Relaxed surfaces of NdCu2Si2 (I4/mmm)

Miller indices refer to the conventional cell with roughly a = 4.1 Å, c = 9.9 Å. A slab's termination, or an adsorbate's site, needn't be the most stable one. Unless it was free, the lattice is the bulk crystal's, which may come from another functional.

A (103) slab (6 Cu, 3 Nd and 6 Si atoms), relaxed in RPBE:
15
Lattice="4.1159 0 0 -2.0579 7.9613 0 0 0 22.0167" pbc="T T F"
Cu 2.059 1.526 8.06
Si 0.002 7.092 8.122
Nd 2.059 4.891 8.449
Si 0.001 2.555 8.631
Cu 0.002 0.1 8.919
Cu 0 6.342 10.447
Si 0 3.919 10.65
Nd 2.058 1.578 11.008
Si 2.058 7.198 11.367
Cu 2.058 4.775 11.57
Cu -0.002 3.056 13.098
Si -0.001 0.6 13.386
Nd -0.001 6.226 13.568
Si 2.056 4.025 13.895
Cu 2.057 1.629 13.957

A (103) slab with O added as an adsorbate (12 Cu, 6 Nd, 1 O and 12 Si atoms), relaxed in RPBE with the first 16 atoms held:
31
Lattice="2.0579 7.9613 0 -8.2318 0 0 0 0 22.0167" pbc="T T F"
Cu -6.173 1.526 6.81
Cu -2.057 1.526 6.81
Si -4.114 7.092 6.872
Si 0.002 7.092 6.872
Nd -6.173 4.891 7.199
Nd -2.057 4.891 7.199
Si -4.115 2.555 7.381
Si 0.001 2.555 7.381
Cu -4.114 0.1 7.669
Cu 0.002 0.1 7.669
Cu -4.116 6.342 9.197
Cu 0 6.342 9.197
Si -4.116 3.919 9.4
Si 0 3.919 9.4
Nd -6.174 1.578 9.758
Nd -2.058 1.578 9.758
Si -6.176 7.194 10.131
Si -2.057 7.19 10.118
Cu -6.17 4.79 10.369
Cu -2.061 4.769 10.356
Cu 0.019 3.13 11.807
Cu -4.142 3.179 11.774
Si -4.12 0.751 12.038
Si 0.005 0.665 12.124
Nd -4.019 6.308 12.463
Nd -0.093 6.294 12.45
Cu -6.176 1.742 12.714
Si -2.057 3.981 12.658
Si -6.18 4.147 12.724
Cu -2.056 1.643 12.77
O -2.065 5.383 13.606

A (103) slab with O added as an adsorbate (12 Cu, 6 Nd, 1 O and 12 Si atoms), relaxed in RPBE with the first 16 atoms held:
31
Lattice="2.0579 7.9613 0 -8.2318 0 0 0 0 22.0167" pbc="T T F"
Cu -6.173 1.526 6.81
Cu -2.057 1.526 6.81
Si -4.114 7.092 6.872
Si 0.002 7.092 6.872
Nd -6.173 4.891 7.199
Nd -2.057 4.891 7.199
Si -4.115 2.555 7.381
Si 0.001 2.555 7.381
Cu -4.114 0.1 7.669
Cu 0.002 0.1 7.669
Cu -4.116 6.342 9.197
Cu 0 6.342 9.197
Si -4.116 3.919 9.4
Si 0 3.919 9.4
Nd -6.174 1.578 9.758
Nd -2.058 1.578 9.758
Si -6.173 7.227 10.005
Si -2.059 7.159 10.129
Cu -6.167 4.817 10.338
Cu -2.063 4.731 10.396
Cu -4.094 3.215 11.789
Cu -0.046 3.18 11.858
Si -4.098 0.657 12.075
Si -0.017 0.767 12.06
Nd -4.208 6.354 12.413
Nd 0.081 6.35 12.407
Cu -6.109 1.737 12.608
Cu -2.123 1.824 12.644
Si -6.192 4.052 12.639
Si -2.062 4.18 12.785
O -6.185 7.519 13.257

A (103) slab with CO added as an adsorbate (1 C, 12 Cu, 6 Nd, 1 O and 12 Si atoms), relaxed in RPBE with the first 16 atoms held:
32
Lattice="2.0579 7.9613 0 -8.2318 0 0 0 0 22.0167" pbc="T T F"
Cu -6.173 1.526 6.81
Cu -2.057 1.526 6.81
Si -4.114 7.092 6.872
Si 0.002 7.092 6.872
Nd -6.173 4.891 7.199
Nd -2.057 4.891 7.199
Si -4.115 2.555 7.381
Si 0.001 2.555 7.381
Cu -4.114 0.1 7.669
Cu 0.002 0.1 7.669
Cu -4.116 6.342 9.197
Cu 0 6.342 9.197
Si -4.116 3.919 9.4
Si 0 3.919 9.4
Nd -6.174 1.578 9.758
Nd -2.058 1.578 9.758
Si -6.176 7.178 10.099
Si -2.057 7.179 10.096
Cu -6.173 4.768 10.303
Cu -2.058 4.764 10.328
Cu -4.122 3.071 11.809
Cu 0.005 3.074 11.808
Si -4.125 0.632 12.045
Si 0.005 0.634 12.045
Nd -4.118 6.235 12.317
Nd 0.004 6.235 12.308
Si -6.176 4.031 12.626
Cu -2.059 1.649 12.682
Si -2.061 4.037 12.662
Cu -6.175 1.586 12.934
C -6.176 1.539 14.799
O -6.176 1.542 15.953

A (103) slab with CO added as an adsorbate (1 C, 12 Cu, 6 Nd, 1 O and 12 Si atoms), relaxed in RPBE with the first 16 atoms held:
32
Lattice="2.0579 7.9613 0 -8.2318 0 0 0 0 22.0167" pbc="T T F"
Cu -6.173 1.526 6.81
Cu -2.057 1.526 6.81
Si -4.114 7.092 6.872
Si 0.002 7.092 6.872
Nd -6.173 4.891 7.199
Nd -2.057 4.891 7.199
Si -4.115 2.555 7.381
Si 0.001 2.555 7.381
Cu -4.114 0.1 7.669
Cu 0.002 0.1 7.669
Cu -4.116 6.342 9.197
Cu 0 6.342 9.197
Si -4.116 3.919 9.4
Si 0 3.919 9.4
Nd -6.174 1.578 9.758
Nd -2.058 1.578 9.758
Si -6.171 7.212 10.131
Si -2.061 7.231 10.103
Cu -2.056 4.816 10.34
Cu -6.172 4.774 10.377
Cu -4.182 3.135 11.775
Cu 0.065 3.118 11.771
Si -4.136 0.68 12.094
Si 0.021 0.659 12.157
Nd -4.128 6.33 12.341
Nd 0.019 6.326 12.374
Si -2.076 3.941 12.588
Cu -2.058 1.588 12.743
Cu -6.171 1.723 12.74
Si -6.172 4.117 12.739
C -1.881 5.071 13.955
O -1.578 5.813 14.858
